Relaxed structures: amorphous Ge35Se65

A learned potential made each cell by melting and quenching, and set its density. DFT then relaxed only the atoms.

A cell of the glass (28 Ge and 52 Se atoms), relaxed in r2SCAN-D3:
80
Lattice="13.5866 0 0 0 13.5866 0 0 0 13.5866" pbc="T T T"
Se 8.867 12.086 0.115
Se 9.668 2.244 0.78
Ge 2.125 1.156 0.895
Se 5.85 2.674 0.981
Se 6.85 7.742 1.479
Ge 4.229 4.229 1.69
Ge 9.485 0.109 1.768
Se 2.003 3.339 1.807
Ge 10.268 10.587 1.863
Se 11.155 6.845 2.177
Ge 13.31 7.819 2.202
Ge 7.87 2.708 2.256
Se 3.13 13.229 2.486
Se 11.391 12.712 2.671
Ge 6.757 6.217 3.336
Se 1.347 6.466 3.267
Se 7.822 0.618 3.406
Se 8.498 4.6 3.465
Se 0.066 9.8 3.486
Se 8.494 10.329 3.574
Se 4.664 5.167 3.798
Se 0.632 1.773 4.591
Ge 1.705 8.421 4.551
Se 3.996 8.972 4.553
Ge 2.498 0.306 4.682
Ge 9.511 8.305 4.811
Se 10.605 2.367 5.165
Se 7.204 7.45 5.249
Se 11.637 4.439 5.591
Se 5.892 11.98 5.688
Se 4.177 1.583 5.92
Ge 8.804 11.48 5.892
Se 1.861 11.992 5.949
Ge 12.425 1.118 6.057
Ge 3.938 10.782 6.101
Se 11.809 12.38 6.173
Se 1.059 8.014 6.801
Se 9.357 9.441 6.991
Se 2.441 4.238 7.361
Ge 2.214 1.846 7.632
Se 5.025 6.675 7.617
Ge 5.264 13.456 7.628
Se 7.451 1 7.737
Ge 11.62 4.045 7.923
Ge 3.109 8.025 7.981
Se 12.846 1.997 8.249
Se 12.506 11.732 8.342
Se 3.894 10.189 8.433
Se 9.383 3.861 8.777
Se 12.68 5.932 8.889
Ge 1.214 4.958 9.218
Se 8.996 6.13 9.159
Se 8.676 11.443 9.781
Ge 8.108 0.198 9.871
Ge 4.756 6.068 9.903
Ge 10.868 12.315 9.98
Se 2.408 6.973 10.112
Ge 3.267 2.341 10.223
Se 10.323 0.987 10.315
Se 1.77 12.674 10.258
Se 5.227 3.84 10.386
Se 1.279 3.521 11.051
Se 5.953 7.706 11.175
Ge 9.321 6.05 11.536
Se 6.784 1.082 11.551
Se 12.017 11.204 11.792
Se 5.444 11.238 11.885
Ge 3.388 12.286 11.982
Se 11.343 4.992 12.225
Ge 0.381 12.455 12.212
Se 9.75 8.255 12.34
Se 3.767 1.062 12.685
Se 7.75 4.742 12.747
Ge 6.149 6.44 13.203
Ge 11.482 7.029 13.414
Se 0.029 8.057 13.44
Ge 6.415 13.005 13.443
Se 13.548 0.843 13.515
Se 3.902 5.783 13.533
Se 1.927 11.165 13.47

A cell of the glass (28 Ge and 52 Se atoms), relaxed in r2SCAN-D3:
80
Lattice="13.5866 0 0 0 13.5866 0 0 0 13.5866" pbc="T T T"
Ge 10.523 8.975 0.202
Ge 8.731 5.742 0.256
Ge 9.363 11.881 0.448
Ge 4.942 6.451 0.739
Se 4.435 4.14 0.837
Se 5.266 10.1 1.049
Se 12.381 7.937 1.197
Se 10.337 4.476 1.316
Se 10.239 0.129 1.677
Se 7.162 7.084 1.706
Se 0.489 4.929 1.765
Se 9.137 9.961 1.86
Ge 2.784 4.961 2.341
Se 2.552 13.138 2.304
Se 6.267 1.08 2.424
Se 3.489 7.244 2.416
Se 12.945 1.688 2.946
Ge 8.444 0.436 3.143
Ge 0.376 3.676 3.758
Se 3.802 11.843 3.779
Ge 0.777 0.036 3.851
Se 6.151 3.991 3.984
Ge 6.936 6.223 3.981
Ge 5.71 13.198 4.199
Se 2.666 3.637 4.346
Se 7.767 12.019 4.272
Se 9.623 1.984 4.542
Se 13.068 11.732 4.538
Se 5.686 7.984 4.941
Se 9.053 5.859 4.972
Ge 8.133 3.657 5.236
Se 12.518 4.497 5.475
Se 1.655 0.67 5.928
Se 2.291 6.85 5.876
Se 5.28 0.576 6.36
Se 9.165 8.988 6.537
Ge 0.568 12.227 6.601
Ge 0.211 6.081 6.72
Ge 6.901 8.299 6.947
Se 2.455 10.826 7.044
Se 12.893 8.273 7.207
Se 9.216 13.067 7.286
Ge 1.659 8.641 7.372
Se 7.915 3.291 7.614
Ge 7.209 0.988 7.67
Se 6.074 10.453 7.657
Ge 5.375 4.838 7.833
Ge 8.381 10.791 7.853
Se 12.631 1.634 8.341
Se 6.743 6.713 8.669
Ge 12.885 12.865 8.718
Se 2.612 1.621 8.796
Se 0.299 4.969 8.807
Se 2.676 8.062 9.435
Ge 10.499 12.648 9.484
Se 6.499 0.562 9.858
Se 9.317 10.654 10.012
Ge 4.542 1.965 10.119
Se 5.009 4.265 10.194
Ge 0.809 6.823 10.187
Ge 11.926 2.208 10.558
Se 0.701 12.279 10.559
Se 12.714 8.413 10.768
Ge 1.719 0.837 10.855
Se 10.934 4.275 10.95
Se 4.738 10.82 11.122
Se 10.218 0.629 11.253
Se 0.255 2.291 11.968
Se 3.717 1.021 12.144
Se 4.809 7.341 12.192
Se 9.344 7.482 12.345
Se 1.293 6.036 12.35
Ge 6.795 10.265 12.535
Se 7.557 4.198 12.584
Se 11.16 10.999 12.696
Ge 9.784 3.074 12.839
Ge 0.217 8.084 12.879
Ge 3.907 9.529 12.853
Se 7.48 12.663 12.978
Se 1.655 9.833 13.572

A cell of the glass (28 Ge and 52 Se atoms), relaxed in r2SCAN-D3:
80
Lattice="13.5866 0 0 0 13.5866 0 0 0 13.5866" pbc="T T T"
Se 12.346 3.987 0.134
Ge 1.74 7.054 0.123
Ge 9.2 8.25 0.168
Ge 2.651 10.763 0.187
Ge 4.118 2.211 0.452
Se 6.827 8.932 0.522
Ge 8.193 11.413 0.496
Se 12.775 7.781 0.588
Se 1.99 0.695 0.693
Se 5.879 0.62 1.054
Se 2.766 8.829 1.521
Se 1.95 5.044 1.625
Se 2.429 12.348 1.936
Se 9.437 7.677 2.491
Se 5.631 6.34 2.885
Ge 11.803 8.43 2.873
Se 4.196 2.619 3.138
Ge 3.677 5.041 3.156
Se 9.803 3.959 3.285
Se 2.053 2.033 3.965
Se 12.223 1.126 4.136
Se 12.584 6.306 4.262
Se 8.209 0.672 4.402
Ge 10.093 2.121 4.672
Ge 10.029 5.969 4.72
Se 7.545 10.647 4.947
Ge 4.987 7.16 5.046
Se 3.836 9.263 4.981
Se 4.847 13.129 4.959
Se 3.158 5.663 5.4
Ge 2.793 0.506 5.683
Se 1.252 12.302 5.721
Ge 5.355 10.901 5.785
Se 11.285 11.432 5.795
Ge 12.712 13.307 5.989
Se 5.834 3.252 6.062
Ge 7.629 1.695 6.46
Se 6.867 6.963 6.512
Ge 12.602 6.577 6.662
Se 9.74 2.609 6.957
Se 10.547 5.763 7.3
Ge 8.06 10.767 7.294
Se 0.55 4.875 7.45
Se 13.492 8.646 7.42
Se 2.954 1.893 7.624
Ge 6.14 4.98 7.642
Se 9.52 8.949 7.805
Ge 11.625 10.092 7.76
Se 12.553 0.996 7.987
Se 5.804 10.536 8.068
Se 7.013 0.4 8.337
Se 8.962 12.728 8.278
Ge 1.175 0.892 8.819
Se 4.123 5.534 8.776
Se 7.787 4.544 9.283
Ge 13.157 4.522 9.564
Se 2.215 12.549 9.612
Se 12.068 11.251 9.745
Se 11.03 3.569 10.065
Ge 0.806 10.477 10.114
Se 6.904 8.299 10.396
Ge 5.158 6.655 10.587
Se 0.913 2.658 10.668
Se 13.341 6.515 10.824
Se 5.182 1.704 10.983
Ge 6.66 3.567 11.162
Se 3.553 8.116 11.49
Se 7.877 12.375 11.821
Ge 12.198 2.545 11.859
Ge 5.537 9.299 12.096
Ge 0.699 13.503 12.104
Se 9.613 6.481 12.181
Se 8.392 2.594 12.411
Se 5.572 5.236 12.425
Ge 6.826 0.765 12.501
Se 4.584 11.44 12.466
Se 11.843 0.407 12.622
Ge 11.9 6.108 12.726
Se 0.487 11.059 12.663
Se 10.132 10.263 13.041

A cell of the glass (28 Ge and 52 Se atoms), relaxed in r2SCAN-D3:
80
Lattice="13.5866 0 0 0 13.5866 0 0 0 13.5866" pbc="T T T"
Ge 5.196 3.565 0.155
Se 2.369 12.241 0.329
Se 10.884 2.597 0.395
Se 13.376 9.903 0.452
Se 7.017 8.642 0.604
Ge 12.656 0.974 0.694
Ge 7.901 11.172 0.739
Ge 4.9 9.765 0.812
Se 4.921 1.605 1.314
Se 1.101 2.01 1.323
Ge 11.535 11.087 1.376
Se 13.433 5.549 1.485
Ge 8.312 3.423 1.794
Se 6.148 5.151 1.786
Se 5.46 11.96 1.858
Ge 11.566 4.178 2.046
Se 3.27 9.154 2.429
Se 9.659 5.411 2.505
Se 12.188 13.099 2.487
Se 10.534 9.742 3.022
Se 8.531 10.964 3.099
Se 2.703 5.702 3.435
Ge 3.872 11.167 3.518
Se 1.919 12.527 3.631
Se 8.226 2.131 3.95
Se 12.298 2.898 3.94
Ge 5.015 5.617 3.926
Se 6.204 7.637 4.257
Se 2.058 2.608 4.786
Ge 10.205 2.636 4.984
Se 13.04 6.614 4.974
Ge 2.603 0.382 5.34
Ge 1.814 6.634 5.44
Se 5.194 11.043 5.515
Se 5.533 4.307 5.807
Se 4.914 0.595 5.92
Se 2.511 8.826 5.912
Ge 4.915 8.756 5.945
Ge 3.379 3.583 6.505
Se 9.947 4.691 6.499
Se 10.41 1.027 6.744
Ge 12.277 5.498 6.918
Se 12.71 10.399 7.247
Se 2.23 5.463 7.413
Se 1.741 13.084 7.358
Se 9.254 8.264 7.642
Se 8.089 11.875 7.648
Se 13.091 3.463 7.815
Ge 3.818 0.386 8.043
Ge 10.775 2.94 8.074
Se 5.603 8.456 8.216
Se 7.065 1.923 8.438
Ge 11.422 8.874 8.438
Ge 7.618 9.729 8.586
Se 3.433 2.651 8.669
Se 12.414 6.749 8.882
Ge 6.992 13.256 9.237
Ge 12.734 11.895 9.275
Se 4.772 12.47 9.579
Se 10.101 3.272 10.312
Se 1.353 11.261 10.256
Ge 7.895 2.319 10.631
Se 11.292 10.028 10.569
Se 7.657 10.136 10.87
Se 7.972 0.057 11.367
Se 2.734 1.245 11.434
Se 13.523 3.787 11.502
Se 0.9 7.472 11.825
Ge 6.24 8.244 11.751
Se 6.9 4.051 12
Ge 1.335 12.878 11.955
Se 12.669 0.041 12.104
Ge 12.485 8.688 12.228
Se 4.201 9.654 12.204
Se 10.981 6.858 12.466
Ge 13.09 5.766 12.735
Ge 1.705 2.908 12.805
Se 3.24 4.699 13.002
Se 10.032 11.494 13.241
Ge 4.522 13.292 13.205

A cell of the glass (28 Ge and 52 Se atoms), relaxed in r2SCAN-D3:
80
Lattice="13.5866 0 0 0 13.5866 0 0 0 13.5866" pbc="T T T"
Ge 12.394 11.481 0.077
Se 13.441 5.288 0.283
Se 10.149 12.174 0.419
Ge 2.024 0.166 0.695
Ge 7.437 4.719 0.705
Se 9.646 5.45 1.035
Se 5.876 6.623 1.202
Se 10.305 2.427 1.621
Se 1.935 2.371 1.722
Se 6.366 10.138 1.844
Se 6.399 2.957 1.929
Se 12.826 10.11 2.006
Ge 10.441 0.138 2.166
Se 2.319 12.122 2.518
Ge 6.771 8.082 2.962
Ge 8.399 2.28 3.055
Se 12.723 0.392 3.212
Se 5.301 0.212 3.485
Ge 0.11 11.755 3.454
Se 8.527 13.517 3.518
Se 8.978 7.593 3.608
Ge 2.88 0.499 4.141
Se 3.278 8.801 4.078
Se 12.173 3.8 4.514
Se 13.057 8.036 4.766
Se 2.12 5.371 4.884
Se 8.759 3.622 4.959
Ge 5.409 8.204 4.959
Ge 12.421 1.644 5.509
Ge 1.736 7.633 5.475
Se 10.259 10.714 5.501
Ge 8.755 8.882 5.623
Se 6.679 10.083 5.705
Ge 5.267 0.546 5.833
Se 0.331 11.548 5.823
Se 4.901 2.919 6.003
Ge 0.325 4.321 6.023
Se 5.514 6.158 6.118
Ge 12.331 9.805 6.228
Se 3.374 12.869 6.309
Ge 7.185 2.788 6.524
Se 10.853 0.535 6.747
Se 0.874 2.086 6.678
Se 7.317 0.459 7.02
Se 9.208 7.502 7.49
Se 2.366 8.278 7.626
Se 12.992 5.736 7.69
Ge 7.211 6.239 7.819
Se 7.825 4.028 8.434
Se 2.971 4.595 8.55
Se 12.22 9.061 8.462
Ge 1.443 6.407 8.761
Se 6.02 9.069 8.907
Se 0.271 12.539 9.017
Ge 11.913 0.57 9.084
Se 4.024 11.768 9.489
Ge 12.224 11.078 9.816
Se 6.238 6.91 9.851
Se 10.307 12.381 9.877
Se 4.659 1.78 10.042
Ge 12.654 3.438 10.078
Ge 3.184 3.453 10.605
Ge 5.313 10.358 10.743
Ge 2.988 0.033 10.799
Se 1.002 7.252 10.883
Se 10.814 6.69 11.297
Se 1.086 2.429 11.45
Ge 12.969 5.572 11.48
Se 10.825 2.762 11.612
Se 12.669 9.925 11.906
Se 7.194 11.285 11.934
Se 7.469 4.376 11.969
Se 8.193 9.179 12.212
Ge 9.824 4.79 12.262
Se 4.256 8.893 12.312
Se 3.616 4.737 12.574
Se 3.936 13.219 13.12
Se 13.45 13.57 13.274
Ge 1.591 3.773 13.411
Ge 6.258 8.755 13.525

A cell of the glass (28 Ge and 52 Se atoms), relaxed in r2SCAN-D3:
80
Lattice="13.5866 0 0 0 13.5866 0 0 0 13.5866" pbc="T T T"
Se 5.98 1.929 0.065
Ge 5.403 6.141 0.114
Ge 12.948 5.841 0.395
Se 0.903 7.659 0.542
Se 4.573 8.335 0.738
Se 11.599 1.515 0.807
Se 11.636 10.557 1.269
Ge 5.449 13.304 1.287
Ge 6.421 9.545 1.619
Se 8.913 4.359 2.046
Se 5.386 4.835 2.083
Se 1.736 11.542 2.137
Ge 11.04 3.281 2.261
Se 2.991 4.688 2.317
Se 7.516 0.131 2.584
Se 12.738 4.948 2.559
Se 8.159 8.439 2.796
Ge 13.318 10.566 2.983
Se 3.972 0.949 3.276
Se 5.171 10.665 3.298
Ge 1.605 0.049 3.729
Se 8.963 10.406 3.813
Se 0.076 8.415 3.912
Ge 7.04 11.921 3.991
Ge 9.232 4.326 4.414
Se 10.769 2.489 4.476
Se 3.046 4.002 4.543
Se 12.548 11.66 4.988
Se 10.241 6.3 5.282
Ge 4.347 0.1 5.49
Ge 2.974 6.266 5.499
Se 2.466 12.322 5.648
Se 7.342 4.209 5.848
Ge 13.332 9.624 5.936
Se 6.441 12.766 6.148
Se 6.813 8.091 6.272
Ge 8.286 6.258 6.619
Se 0.758 5.567 6.822
Se 0.032 1.57 7.107
Se 4.08 1.874 7.09
Se 1.763 9.475 7.197
Se 8.316 9.603 7.223
Se 11.93 8.458 7.54
Se 4.288 5.71 7.64
Ge 0.547 7.647 8.06
Se 10.194 2.161 8.241
Ge 2.101 1.384 8.292
Se 11.637 12.07 8.573
Ge 2.303 5.135 8.678
Ge 12.069 0.816 8.782
Se 8.809 6.26 8.96
Ge 8.002 8.527 9.324
Se 1.915 12.872 9.359
Se 2.189 3.126 9.939
Se 6.82 2.705 9.993
Se 1.428 6.905 10.106
Se 5.767 8.565 10.051
Ge 9.083 2.165 10.332
Ge 11.333 7.787 10.54
Ge 5.969 5.864 10.609
Se 5.417 12.701 10.666
Ge 11.149 11.632 10.95
Se 9.485 9.434 10.971
Se 12.819 0.904 11.062
Se 12.985 9.673 11.177
Ge 3.126 12.944 11.412
Se 8.865 0.156 11.557
Ge 6.575 0.974 11.667
Se 10.04 3.892 11.688
Se 3.905 5.456 12.058
Ge 5.244 10.127 12.134
Se 2.385 10.911 12.313
Ge 11.96 2.721 12.357
Se 0.176 4.274 12.435
Se 7.459 6.194 12.651
Se 2.453 0.83 13.093
Se 10.999 7.131 13.233
Ge 12.61 8.938 13.428
Se 7.227 10.896 13.459
Ge 0.795 12.535 13.495
